Relaxed structures from a DFT study of an O vacancy near the interface of monoclinic HfO2(001) on amorphous SiO2

They can include metastable forms and reference structures, such as a clean host or a free molecule. Learned potentials proposed many of the starting structures, and made any amorphous part.

A periodic cell (Hf50O177Si39, charge -1, net moment 1 μB), relaxed in r2SCAN:
266
Lattice="11.4649 0 0 0.1224 11.5557 0 0 0 26.6217" pbc="T T T"
O 7.923 9.002 0.015
O 3.382 11.324 0.045
O 10.449 1.872 0.111
O 0.537 4.1 0.071
O 2.892 8.643 0.069
O 1.182 6.724 0.214
O 6.142 4.143 0.291
O 0.547 9.27 0.446
O 2.766 2.302 0.527
O 7.414 0.287 0.613
O 9.644 5.248 0.616
O 5.507 6.974 0.719
Hf 5.657 11.385 0.678
Hf 3.602 6.783 0.941
Hf 9.91 8.912 0.93
Hf 0.757 2.247 1.209
Hf 7.767 4.486 1.228
Hf 9.111 0.757 1.386
Hf 4.73 3.192 1.388
Hf 2.379 10.097 1.513
Hf 0.127 5.582 1.6
Hf 6.945 7.932 1.585
O 1.161 0.305 1.743
O 8.294 2.679 1.82
O 3.619 4.905 1.753
O 5.907 9.694 1.832
O 10.696 7.367 2.051
O 5.465 1.437 2.359
O 10.114 10.68 2.409
O 7.766 6.102 2.528
O 3.292 8.343 2.533
O 0.916 3.76 2.555
O 10.806 1.744 2.738
O 3.882 10.953 2.704
O 6.273 4.007 2.822
O 1.687 6.258 2.847
O 8.608 8.657 2.756
O 3.546 2.844 3.238
O 8.125 0.546 3.277
O 10.365 5.121 3.292
O 1.255 9.73 3.254
O 5.911 7.553 3.437
Hf 0.321 11.542 3.626
Hf 7.148 2.291 3.669
Hf 2.628 4.611 3.696
Hf 9.505 6.964 3.715
Hf 4.879 9.313 3.67
Hf 3.98 1.03 3.998
Hf 1.78 7.926 4.107
Hf 8.682 10.296 4.079
Hf 10.867 3.341 4.155
Hf 6.333 5.686 4.157
O 1.939 0.772 4.385
O 6.665 10.014 4.444
O 8.859 3.032 4.51
O 4.329 5.386 4.475
O 11.242 7.547 4.588
O 5.866 1.299 5.026
O 10.559 10.537 5.05
O 1.318 3.622 5.108
O 8.235 5.918 5.146
O 3.661 8.23 5.128
O 11.155 1.452 5.335
O 4.377 10.702 5.305
O 6.606 3.766 5.389
O 2.07 6.065 5.429
O 8.963 8.375 5.39
O 3.602 2.023 5.898
O 1.378 8.966 5.914
O 8.285 11.293 5.926
O 10.509 4.353 5.987
O 5.967 6.599 6.044
Hf 1.601 1.721 6.265
Hf 8.485 4.046 6.343
Hf 10.866 8.606 6.34
Hf 6.282 10.95 6.264
Hf 3.94 6.348 6.36
Hf 9.911 0.402 6.699
Hf 5.322 2.733 6.699
Hf 3.125 9.64 6.707
Hf 0.784 5.048 6.783
Hf 7.714 7.334 6.784
O 2.148 11.431 7.031
O 8.977 2.222 7.134
O 4.373 4.521 7.136
O 6.727 9.117 7.099
O 11.326 6.843 7.246
O 10.889 10.268 7.647
O 6.221 1.039 7.651
O 1.664 3.339 7.714
O 8.587 5.641 7.789
O 4.015 7.951 7.753
O 0.111 1.279 7.948
O 4.787 10.516 7.914
O 7.025 3.619 7.998
O 2.457 5.91 8.049
O 9.362 8.181 8.046
O 8.834 0.069 8.523
O 4.288 2.419 8.54
O 2.019 9.286 8.497
O 11.169 4.697 8.641
O 6.668 7.022 8.688
Hf 7.92 1.862 8.895
Hf 5.676 8.799 8.924
Hf 1.101 11.097 8.863
Hf 3.33 4.197 8.967
Hf 10.242 6.502 9.07
Hf 4.717 0.585 9.27
Hf 9.39 9.823 9.349
Hf 0.172 2.877 9.366
Hf 7.113 5.194 9.431
Hf 2.501 7.548 9.438
O 2.719 0.236 9.665
O 7.402 9.518 9.729
O 9.646 2.426 9.875
O 5.104 4.881 9.862
O 0.538 7.098 9.924
O 6.6 0.823 10.249
O 11.268 10.112 10.204
O 2.033 3.158 10.306
O 8.97 5.371 10.421
O 4.432 7.72 10.388
O 0.471 0.976 10.543
O 7.34 3.281 10.538
O 5.144 10.218 10.504
O 2.834 5.583 10.64
O 9.697 7.901 10.744
O 4.329 1.601 11.073
O 2.115 8.839 11.105
O 8.976 10.944 11.14
O 11.264 3.851 11.271
Hf 2.325 1.195 11.52
O 6.72 6.109 11.534
Hf 9.225 3.617 11.592
Hf 4.715 5.911 11.623
Hf 7.068 10.442 11.597
Hf 0.123 8.244 11.707
Hf 6.14 2.181 11.787
Hf 10.76 11.524 11.825
Hf 3.857 9.457 11.889
Hf 1.564 4.576 12.03
Hf 8.425 7.016 12.379
O 7.541 8.747 12.382
O 3.037 11.135 12.363
O 5.015 3.836 12.49
O 1.47 6.873 12.569
O 11.015 9.829 12.715
O 9.647 1.637 12.805
O 2.545 2.874 12.848
O 7.213 0.654 12.88
O 4.009 7.719 13.013
O 0.704 0.653 13.144
O 7.614 3.06 13.052
O 9.37 4.917 13.11
O 5.467 10.487 13.085
O 10.496 7.061 13.187
O 3.299 5.391 13.274
Si 4.004 3.081 13.542
O 4.779 1.575 13.619
Si 8.254 1.691 13.647
Si 2.72 6.88 13.59
O 0.499 4.777 13.671
Si 10.605 5.573 13.951
Si 5.035 0.022 14.24
O 1.601 9.813 14.269
O 8.086 6.922 14.372
Si 0.84 11.284 14.459
O 3.887 3.515 15.051
O 2.288 7.39 15.073
O 3.938 10.998 15.093
O 10.794 11.037 15.054
O 8.201 1.664 15.274
O 6.143 0.221 15.392
Si 1.595 8.784 15.536
O 8.944 9.139 15.54
O 10.424 5.383 15.558
O 1.536 0.405 15.71
Si 8.237 7.676 15.77
O 11.506 8.642 15.945
Si 10.341 9.789 15.995
Si 6.887 1.37 16.232
Si 2.904 11.101 16.312
O 5.988 2.721 16.428
O 6.782 7.852 16.435
Si 4.596 3.57 16.486
O 2.426 9.583 16.694
O 4.777 5.142 16.794
O 9.069 6.939 16.985
Si 10.279 5.874 17.089
O 3.514 2.952 17.504
O 10.223 10.347 17.493
O 3.415 0.301 17.581
O 0.192 6.572 17.579
O 7.202 0.778 17.703
O 4.582 7.698 17.67
Si 6.09 8.315 17.802
O 6.301 9.908 17.881
Si 4.224 6.135 17.954
O 2.646 5.976 18.167
O 10.017 4.726 18.25
Si 3.07 1.678 18.375
O 1.494 1.692 18.7
Si 7.022 11.086 18.725
Si 1.225 6.376 18.8
Si 10.058 10.591 19.067
O 6.662 7.711 19.208
O 5.019 5.657 19.276
O 8.46 10.684 19.375
O 10.727 0.382 19.462
O 1.359 7.735 19.646
O 3.97 1.74 19.698
Si 10.71 4.406 19.718
O 0.659 5.201 19.753
Si 0.376 1.476 19.86
O 10.754 9.38 19.892
O 5.946 11.404 19.886
O 11.018 2.85 19.986
Si 6.158 6.453 20.097
O 7.411 5.496 20.382
Si 0.729 8.935 20.501
O 1.811 10.154 20.463
Si 4.816 0.808 20.704
O 9.807 4.874 20.978
O 1.174 1.022 21.219
O 5.825 1.752 21.523
O 5.458 6.858 21.509
O 3.672 0.012 21.571
Si 8.342 5.031 21.624
Si 2.188 11.257 21.609
O 5.246 4.243 22.011
O 0.523 8.507 22.051
O 7.758 3.594 22.172
Si 6.246 3.03 22.4
Si 5.035 5.741 22.612
O 8.308 6.177 22.782
O 1.705 10.615 23.038
O 3.521 5.84 23.103
Si 0.733 9.335 23.429
O 6.04 2.502 23.922
O 5.992 5.888 23.904
O 10.773 9.818 24
Si 7.405 6.635 24.081
O 7.136 8.225 24.221
O 10.153 0.744 24.315
O 1.614 4.76 24.367
O 8.278 10.513 24.425
O 11.079 3.141 24.461
O 3.502 1.443 24.569
Si 3.149 5.192 24.555
O 1.333 8.366 24.574
Si 9.804 10.821 24.814
Si 4.771 2.448 24.904
O 4.069 3.895 24.903
O 10.678 5.734 24.958
Si 0.231 4.505 25.122
Si 11.039 1.726 25.201
Si 7.251 9.522 25.218
O 8.114 6.094 25.433
O 1.092 1.2 25.641
O 5.901 10.291 25.621
O 3.436 6.235 25.697
Si 2.728 1.125 25.965
Si 9.632 6.488 26.047
Si 1.399 8.192 26.182
O 5.17 1.834 26.367
O 9.947 10.791 26.427

A periodic cell (Hf50O177Si39, charge -2), relaxed in r2SCAN:
266
Lattice="11.4649 0 0 0.1224 11.5557 0 0 0 26.6217" pbc="T T T"
O 7.898 9.061 -0.002
O 3.368 11.323 0.036
O 10.441 1.891 0.117
O 0.573 4.101 0.068
O 2.905 8.647 0.053
O 1.241 6.723 0.245
O 6.12 4.14 0.288
O 2.76 2.302 0.522
O 0.567 9.282 0.465
O 7.407 0.312 0.597
O 9.661 5.181 0.67
O 5.529 6.944 0.718
Hf 5.66 11.371 0.66
Hf 3.619 6.784 0.919
Hf 9.873 8.855 0.902
Hf 0.753 2.258 1.209
Hf 7.751 4.513 1.229
Hf 9.106 0.76 1.383
Hf 4.724 3.193 1.386
Hf 7.006 7.892 1.549
Hf 2.37 10.093 1.5
Hf 0.128 5.584 1.596
O 1.16 0.314 1.744
O 8.277 2.69 1.825
O 3.606 4.909 1.753
O 5.919 9.693 1.81
O 10.726 7.366 2.068
O 5.458 1.435 2.355
O 10.116 10.707 2.432
O 3.287 8.336 2.521
O 0.916 3.757 2.563
O 7.762 6.058 2.603
O 10.798 1.753 2.739
O 3.881 10.95 2.697
O 6.242 4.003 2.826
O 8.598 8.661 2.772
O 1.68 6.25 2.877
O 3.534 2.836 3.238
O 8.103 0.545 3.27
O 10.385 5.129 3.327
O 1.262 9.735 3.261
O 5.911 7.539 3.435
Hf 4.899 9.298 3.63
Hf 0.312 11.539 3.612
Hf 7.143 2.296 3.652
Hf 2.625 4.608 3.693
Hf 9.503 6.964 3.695
Hf 3.979 1.021 3.984
Hf 1.777 7.926 4.098
Hf 8.689 10.299 4.066
Hf 10.865 3.343 4.15
Hf 6.329 5.686 4.165
O 1.938 0.773 4.389
O 6.668 10.014 4.441
O 8.855 3.034 4.514
O 4.32 5.38 4.488
O 11.24 7.556 4.594
O 5.861 1.297 5.025
O 1.315 3.619 5.116
O 3.66 8.223 5.123
O 10.561 10.531 5.061
O 8.239 5.916 5.176
O 11.15 1.446 5.337
O 4.377 10.694 5.298
O 6.602 3.764 5.396
O 2.062 6.064 5.446
O 8.959 8.376 5.396
O 3.601 2.022 5.901
O 1.38 8.964 5.921
O 8.285 11.299 5.925
O 10.509 4.34 6.006
O 5.965 6.602 6.058
Hf 6.282 10.95 6.245
Hf 1.601 1.718 6.251
Hf 8.485 4.049 6.337
Hf 10.865 8.606 6.33
Hf 3.937 6.35 6.353
Hf 9.911 0.399 6.691
Hf 5.32 2.73 6.689
Hf 3.13 9.638 6.689
Hf 0.783 5.046 6.779
Hf 7.719 7.332 6.779
O 2.148 11.428 7.032
O 8.977 2.219 7.139
O 4.37 4.519 7.142
O 6.728 9.118 7.101
O 11.322 6.839 7.252
O 6.222 1.041 7.652
O 1.665 3.34 7.721
O 10.889 10.269 7.655
O 8.59 5.641 7.807
O 4.016 7.955 7.755
O 4.788 10.519 7.912
O 0.112 1.279 7.95
O 7.026 3.622 8.002
O 2.459 5.912 8.058
O 9.361 8.182 8.052
O 8.833 0.068 8.527
O 4.288 2.417 8.544
O 2.021 9.286 8.499
O 11.171 4.697 8.655
O 6.667 7.021 8.697
Hf 7.921 1.862 8.886
Hf 5.678 8.8 8.912
Hf 1.104 11.094 8.853
Hf 3.33 4.195 8.96
Hf 10.245 6.502 9.066
Hf 4.722 0.583 9.261
Hf 9.394 9.825 9.342
Hf 0.176 2.874 9.36
Hf 7.116 5.194 9.426
Hf 2.503 7.55 9.429
O 2.723 0.232 9.668
O 7.405 9.517 9.731
O 9.647 2.426 9.88
O 5.106 4.88 9.866
O 0.54 7.104 9.927
O 11.27 10.107 10.208
O 6.602 0.819 10.251
O 2.033 3.152 10.31
O 8.968 5.376 10.438
O 4.429 7.718 10.392
O 0.473 0.972 10.543
O 7.341 3.28 10.538
O 5.146 10.215 10.502
O 2.832 5.577 10.644
O 9.698 7.9 10.751
O 4.332 1.599 11.074
O 2.115 8.844 11.108
O 8.977 10.943 11.143
O 11.266 3.849 11.278
Hf 2.33 1.191 11.511
O 6.718 6.111 11.545
Hf 9.228 3.619 11.589
Hf 4.715 5.913 11.615
Hf 7.071 10.437 11.591
Hf 0.126 8.248 11.703
Hf 6.144 2.179 11.781
Hf 10.762 11.522 11.819
Hf 3.857 9.456 11.883
Hf 1.568 4.57 12.025
Hf 8.431 7.012 12.368
O 7.55 8.745 12.385
O 3.044 11.137 12.371
O 5.017 3.83 12.495
O 1.472 6.878 12.571
O 11.02 9.832 12.722
O 9.649 1.631 12.811
O 2.546 2.869 12.848
O 7.212 0.652 12.882
O 4.009 7.728 13.02
O 0.704 0.652 13.144
O 7.616 3.059 13.052
O 9.378 4.908 13.12
O 5.473 10.479 13.085
O 10.5 7.058 13.188
O 3.304 5.394 13.274
Si 4.005 3.072 13.537
O 4.778 1.567 13.622
Si 8.254 1.689 13.644
Si 2.723 6.882 13.588
O 0.51 4.778 13.675
Si 10.614 5.571 13.949
Si 5.037 0.015 14.235
O 1.603 9.809 14.272
O 8.095 6.918 14.372
Si 0.84 11.28 14.454
O 3.879 3.5 15.05
O 2.291 7.386 15.076
O 3.945 10.983 15.092
O 10.8 11.035 15.063
O 8.197 1.664 15.274
O 6.139 0.219 15.394
Si 1.597 8.78 15.537
O 8.947 9.138 15.55
O 10.439 5.385 15.561
O 1.542 0.403 15.702
Si 8.242 7.67 15.766
O 11.508 8.636 15.947
Si 10.346 9.785 16
Si 6.884 1.369 16.229
Si 2.907 11.098 16.305
O 5.985 2.72 16.43
O 6.785 7.847 16.43
Si 4.591 3.568 16.48
O 2.424 9.582 16.696
O 4.766 5.144 16.778
O 9.071 6.933 16.986
Si 10.285 5.873 17.09
O 3.513 2.956 17.508
O 10.233 10.341 17.5
O 3.421 0.303 17.571
O 0.192 6.579 17.59
O 7.203 0.777 17.702
O 4.586 7.698 17.665
Si 6.096 8.311 17.798
Si 4.225 6.135 17.946
O 6.312 9.903 17.879
O 10.027 4.721 18.249
O 2.647 5.981 18.17
Si 3.074 1.675 18.373
O 1.499 1.684 18.7
Si 7.027 11.085 18.723
Si 1.227 6.38 18.808
Si 10.065 10.589 19.073
O 6.667 7.704 19.201
O 5.03 5.646 19.256
O 8.466 10.686 19.374
O 10.732 0.383 19.465
O 3.978 1.735 19.691
Si 10.714 4.404 19.721
O 1.364 7.737 19.655
O 0.662 5.201 19.757
Si 0.385 1.473 19.866
O 10.76 9.38 19.901
O 5.95 11.399 19.883
O 11.03 2.848 19.985
Si 6.161 6.443 20.09
O 7.414 5.487 20.371
Si 0.736 8.938 20.515
O 1.817 10.156 20.465
Si 4.825 0.809 20.703
O 9.805 4.868 20.974
O 1.185 1.021 21.221
O 5.837 1.756 21.509
O 5.448 6.855 21.489
O 3.682 0.012 21.567
Si 8.34 5.032 21.624
Si 2.199 11.254 21.617
O 5.244 4.246 21.991
O 0.532 8.511 22.061
O 7.755 3.596 22.171
Si 6.241 3.036 22.399
Si 5.028 5.742 22.602
O 8.302 6.187 22.763
O 1.728 10.609 23.041
O 3.509 5.841 23.076
Si 0.737 9.341 23.445
O 6.018 2.506 23.913
O 5.99 5.891 23.884
O 10.784 9.862 23.982
Si 7.41 6.629 24.085
O 7.141 8.22 24.219
O 10.137 0.77 24.325
O 1.573 4.824 24.354
O 8.283 10.521 24.398
O 11.065 3.175 24.471
Si 3.122 5.204 24.535
O 3.486 1.433 24.559
O 1.326 8.367 24.585
Si 9.802 10.836 24.823
Si 4.746 2.45 24.897
O 4.026 3.887 24.856
Si 0.203 4.549 25.144
O 10.648 5.773 25.057
Si 11.025 1.755 25.206
Si 7.247 9.54 25.197
O 8.106 6.039 25.411
O 1.079 1.213 25.633
O 5.891 10.319 25.572
O 3.466 6.236 25.67
Si 2.714 1.125 25.963
Si 9.545 6.519 26.177
Si 1.394 8.193 26.199
O 5.15 1.84 26.356
O 9.942 10.804 26.432

A periodic cell (Hf50O177Si39, charge +2), relaxed in r2SCAN:
266
Lattice="11.4649 0 0 0.1224 11.5557 0 0 0 26.6217" pbc="T T T"
O 9.932 10.542 0.013
O 10.586 1.716 0.126
O 3.526 11.214 0.067
O 2.722 8.305 0.151
O 0.71 9.434 0.184
O 6.369 4.109 0.339
O 9.695 5.33 0.263
O 7.51 0.278 0.552
O 2.859 2.201 0.594
O 5.488 7.029 0.652
Hf 5.771 11.354 0.651
Hf 0.866 2.146 1.239
Hf 3.666 6.747 1.17
Hf 7.937 4.481 1.279
Hf 9.111 0.801 1.431
Hf 4.868 3.158 1.425
Hf 0.097 5.472 1.534
Hf 10.618 9.244 1.486
Hf 2.472 10.036 1.486
Hf 6.938 7.984 1.562
O 1.244 0.223 1.827
O 8.447 2.677 1.855
O 3.829 4.862 1.869
O 10.681 7.287 1.935
O 5.93 9.709 1.885
O 5.521 1.415 2.412
O 7.822 6.2 2.408
O 0.947 3.765 2.495
O 1.735 6.258 2.575
O 3.295 8.369 2.584
O 10.158 10.838 2.566
O 8.748 8.705 2.727
O 10.927 1.717 2.784
O 6.397 3.994 2.845
O 3.837 10.888 2.797
O 0.905 9.487 2.874
O 10.281 5.027 3.05
O 3.556 2.798 3.239
O 8.089 0.527 3.273
O 5.848 7.504 3.386
Hf 0.253 0.023 3.736
Hf 2.666 4.562 3.665
Hf 9.478 6.954 3.703
Hf 7.171 2.277 3.754
Hf 4.897 9.31 3.752
Hf 4.021 1.009 4.052
Hf 1.77 7.864 4.113
Hf 10.892 3.33 4.17
Hf 6.323 5.681 4.165
Hf 8.656 10.31 4.167
O 1.991 0.693 4.446
O 8.907 2.985 4.535
O 4.337 5.334 4.499
O 11.239 7.476 4.527
O 6.683 9.959 4.496
O 5.893 1.29 5.067
O 1.342 3.615 5.075
O 8.234 5.919 5.066
O 3.654 8.221 5.134
O 10.571 10.548 5.075
O 11.197 1.463 5.349
O 2.058 6.088 5.306
O 4.415 10.7 5.346
O 6.641 3.757 5.407
O 8.989 8.369 5.369
O 1.365 9.082 5.725
O 3.625 2.03 5.9
O 10.516 4.435 5.892
O 8.289 11.312 5.948
O 5.969 6.601 6.02
Hf 1.635 1.722 6.327
Hf 10.87 8.623 6.337
Hf 6.282 10.95 6.347
Hf 8.503 4.039 6.37
Hf 3.943 6.344 6.37
Hf 3.12 9.641 6.732
Hf 9.926 0.413 6.76
Hf 5.339 2.74 6.751
Hf 0.785 5.062 6.788
Hf 7.712 7.343 6.802
O 4.398 4.531 7.142
O 6.742 9.119 7.114
O 2.181 11.44 7.063
O 9.021 2.248 7.162
O 11.373 6.877 7.212
O 10.895 10.255 7.643
O 6.222 1.033 7.681
O 1.667 3.344 7.699
O 8.589 5.649 7.737
O 4.016 7.95 7.743
O 4.78 10.505 7.933
O 0.128 1.265 7.964
O 7.038 3.609 8.009
O 2.454 5.909 7.985
O 9.368 8.181 8.013
O 1.958 9.25 8.419
O 8.84 0.075 8.525
O 4.278 2.423 8.548
O 11.158 4.695 8.576
O 6.679 7.024 8.667
Hf 7.924 1.867 8.943
Hf 1.109 11.092 8.904
Hf 3.333 4.21 8.98
Hf 5.675 8.798 8.962
Hf 10.236 6.512 9.072
Hf 4.701 0.59 9.32
Hf 0.163 2.889 9.393
Hf 9.38 9.81 9.381
Hf 7.112 5.201 9.452
Hf 2.491 7.55 9.454
O 2.713 0.224 9.697
O 7.391 9.534 9.732
O 9.649 2.418 9.891
O 5.102 4.884 9.858
O 0.532 7.087 9.906
O 11.264 10.127 10.204
O 6.591 0.848 10.27
O 2.036 3.176 10.306
O 8.987 5.356 10.358
O 4.436 7.729 10.376
O 5.138 10.233 10.515
O 0.473 0.995 10.558
O 7.343 3.292 10.556
O 2.831 5.612 10.601
O 9.686 7.93 10.698
O 2.118 8.869 11.049
O 4.318 1.607 11.096
O 8.968 10.968 11.132
O 11.257 3.872 11.247
O 6.724 6.122 11.504
Hf 2.311 1.223 11.576
Hf 9.216 3.627 11.615
Hf 4.712 5.926 11.626
Hf 7.055 10.488 11.619
Hf 0.099 8.277 11.692
Hf 10.623 0.007 11.846
Hf 6.128 2.207 11.828
Hf 3.849 9.488 11.907
Hf 1.564 4.602 12.028
Hf 8.376 7.053 12.44
O 7.516 8.788 12.383
O 3.004 11.145 12.375
O 5.007 3.872 12.475
O 1.453 6.903 12.528
O 10.989 9.85 12.696
O 9.635 1.679 12.811
O 7.214 0.686 12.892
O 2.552 2.916 12.888
O 3.991 7.734 12.995
O 7.609 3.089 13.076
O 9.342 4.982 13.071
O 5.444 10.548 13.079
O 0.693 0.675 13.159
O 3.272 5.418 13.234
O 10.456 7.119 13.164
Si 4.015 3.155 13.585
O 0.468 4.814 13.627
Si 2.692 6.906 13.571
O 4.762 1.629 13.661
Si 8.248 1.719 13.68
Si 10.588 5.628 13.914
Si 5.013 0.057 14.27
O 1.569 9.821 14.254
O 7.955 6.945 14.383
Si 0.815 11.294 14.476
O 2.238 7.39 15.044
O 10.753 11.046 15.025
O 4.024 3.713 15.057
O 3.911 11.009 15.091
O 8.195 1.67 15.298
O 6.134 0.231 15.404
O 10.402 5.463 15.5
Si 1.545 8.783 15.519
O 8.887 9.129 15.478
O 1.51 0.39 15.732
Si 8.134 7.705 15.79
O 11.451 8.649 15.902
Si 10.277 9.786 15.952
Si 6.885 1.363 16.268
Si 2.88 11.074 16.322
O 5.992 2.71 16.478
Si 4.62 3.582 16.55
O 6.718 7.928 16.515
O 2.389 9.555 16.678
Si 10.206 5.902 17.036
O 8.966 6.925 16.965
O 4.839 5.085 17.085
O 3.447 2.873 17.391
O 10.113 10.328 17.447
O 3.397 0.238 17.605
O 11.523 6.653 17.596
O 7.194 0.748 17.725
O 4.494 7.69 17.683
Si 5.98 8.335 17.883
O 2.512 5.962 18.032
O 6.162 9.931 17.995
O 9.98 4.659 18.084
Si 4.1 6.158 18.061
Si 3.019 1.645 18.33
O 1.438 1.641 18.62
Si 1.135 6.367 18.755
Si 6.967 11.096 18.778
Si 9.984 10.547 19.025
O 6.479 7.733 19.329
O 10.673 0.324 19.417
O 8.402 10.631 19.396
Si 10.64 4.343 19.553
O 4.633 5.868 19.564
O 3.9 1.774 19.665
O 0.572 5.16 19.671
O 1.345 7.684 19.657
Si 0.309 1.441 19.765
O 10.709 9.323 19.812
O 10.938 2.802 19.863
O 5.956 11.523 19.967
Si 5.948 6.503 20.245
O 7.131 5.407 20.296
Si 0.678 8.913 20.435
O 1.755 10.137 20.435
Si 4.733 0.879 20.712
O 9.649 4.805 20.736
O 1.098 1.037 21.145
Si 8.231 5.03 21.412
Si 2.105 11.284 21.539
O 3.585 0.045 21.552
O 5.627 1.88 21.603
O 5.526 6.865 21.792
O 0.428 8.515 22.002
O 7.666 3.671 22.152
O 5.122 4.318 22.391
O 8.397 6.317 22.418
Si 6.182 3.091 22.481
Si 5.245 5.818 23.002
O 1.561 10.683 22.985
Si 0.743 9.316 23.353
O 3.898 6.103 23.837
Si 7.738 6.843 23.797
O 6.125 2.514 24.013
O 7.062 8.3 23.977
O 6.503 5.817 24.057
O 10.84 9.493 24.237
O 1.952 4.374 24.259
O 11.422 2.697 24.352
O 1.616 8.393 24.381
O 10.289 0.414 24.456
O 10.899 5.186 24.467
O 8.348 10.388 24.56
O 3.6 1.509 24.655
Si 0.527 4.089 24.917
Si 3.239 5.101 24.917
O 8.963 6.854 24.886
Si 4.9 2.459 25.025
Si 9.864 10.544 24.992
Si 11.216 1.405 25.249
Si 7.239 9.38 25.188
O 4.285 3.929 25.371
Si 10.211 6.141 25.546
O 5.945 10.225 25.65
O 1.239 0.926 25.773
Si 1.322 8.177 25.935
Si 2.866 1.04 26.021
O 2.741 5.912 26.206
O 0.094 7.005 26.154
O 5.299 1.771 26.452
O 7.829 8.634 26.534
O 0.599 4.014 26.579
